Relaxed crystal structures

LiYSb (P63/mmc), relaxed in r2SCAN:
{"group": "P6_3/mmc", "cell": {"a": 4.619, "c": 7.304}, "sites": [["Li", "2c", "1/3", "2/3", 0.25], ["Y", "2a", 0, 0, 0], ["Sb", "2d", "1/3", "2/3", 0.75]]}

Y3Au3Sb4 (I-43d), relaxed in r2SCAN:
{"group": "I-43d", "cell": {"a": 9.906}, "sites": [["Y", "12a", 0.375, 0, 0.25], ["Au", "12b", 0.875, 0, 0.25], ["Sb", "16c", 0.0867, 0.0867, 0.0867]]}

Li3Y3Sb4 (I-43d), relaxed in r2SCAN:
{"group": "I-43d", "cell": {"a": 9.745}, "sites": [["Y", "12a", 0.375, 0, 0.25], ["Li", "12b", 0.875, 0, 0.25], ["Sb", "16c", 0.0704, 0.0704, 0.0704]]}

Cs3Y2Sb3 (Pmmn), relaxed in r2SCAN:
{"group": "Pmmn", "origin": 1, "cell": {"a": 15.606, "b": 5.126, "c": 9.011}, "sites": [["Y", "4f", 0.349, 0, -0.0119], ["Sb", "2b", 0, 0.5, 0.2132], ["Sb", "4f", 0.177, 0, 0.826], ["Cs", "4f", 0.1607, 0, 0.3729], ["Cs", "2b", 0, 0.5, 0.6539]]}

Cs2YSb2 (Immm), relaxed in r2SCAN:
{"group": "Immm", "cell": {"a": 16.635, "b": 6.895, "c": 8.931}, "sites": [["Y", "4i", 0, 0, 0.291], ["Sb", "4g", 0, 0.2218, 0], ["Sb", "4f", 0.3593, 0.5, 0], ["Cs", "8m", 0.3325, 0, 0.2478]]}

K9Y4Sb7 (R3m), relaxed in r2SCAN:
{"group": "R3m", "cell": {"a": 11.648, "c": 22.106}, "sites": [["K", "9b", 0.1118, 0.8882, 0], ["K", "9b", 0.1395, 0.8605, 0.3646], ["K", "9b", 0.1831, 0.8169, 0.8227], ["Y", "3a", 0, 0, 0.7232], ["Y", "9b", 0.128, 0.872, 0.5438], ["Sb", "3a", 0, 0, 0.8629], ["Sb", "9b", 0.1381, 0.8619, 0.675], ["Sb", "9b", 0.1924, 0.8076, 0.1535]]}

Y3Cu3Sb4 (I-43d), relaxed in r2SCAN:
{"group": "I-43d", "cell": {"a": 9.569}, "sites": [["Y", "12a", 0.375, 0, 0.25], ["Cu", "12b", 0.875, 0, 0.25], ["Sb", "16c", 0.0782, 0.0782, 0.0782]]}

Y2Mg3Sb4 (P-3m1), relaxed in r2SCAN:
{"group": "P-3m1", "cell": {"a": 9.076, "c": 7.419}, "sites": [["Y", "1a", 0, 0, 0], ["Y", "3e", 0.5, 0, 0], ["Sb", "6i", 0.1695, 0.8305, 0.24], ["Sb", "2d", "1/3", "2/3", 0.7737], ["Mg", "6i", 0.1693, 0.8307, 0.6258]]}

Ca3Y2Sb4 (P-3m1), relaxed in r2SCAN:
{"group": "P-3m1", "cell": {"a": 9.494, "c": 7.942}, "sites": [["Y", "1a", 0, 0, 0], ["Y", "3e", 0.5, 0, 0], ["Sb", "6i", 0.1678, 0.8322, 0.2212], ["Sb", "2d", "1/3", "2/3", 0.8174], ["Ca", "6i", 0.1757, 0.8243, 0.6273]]}
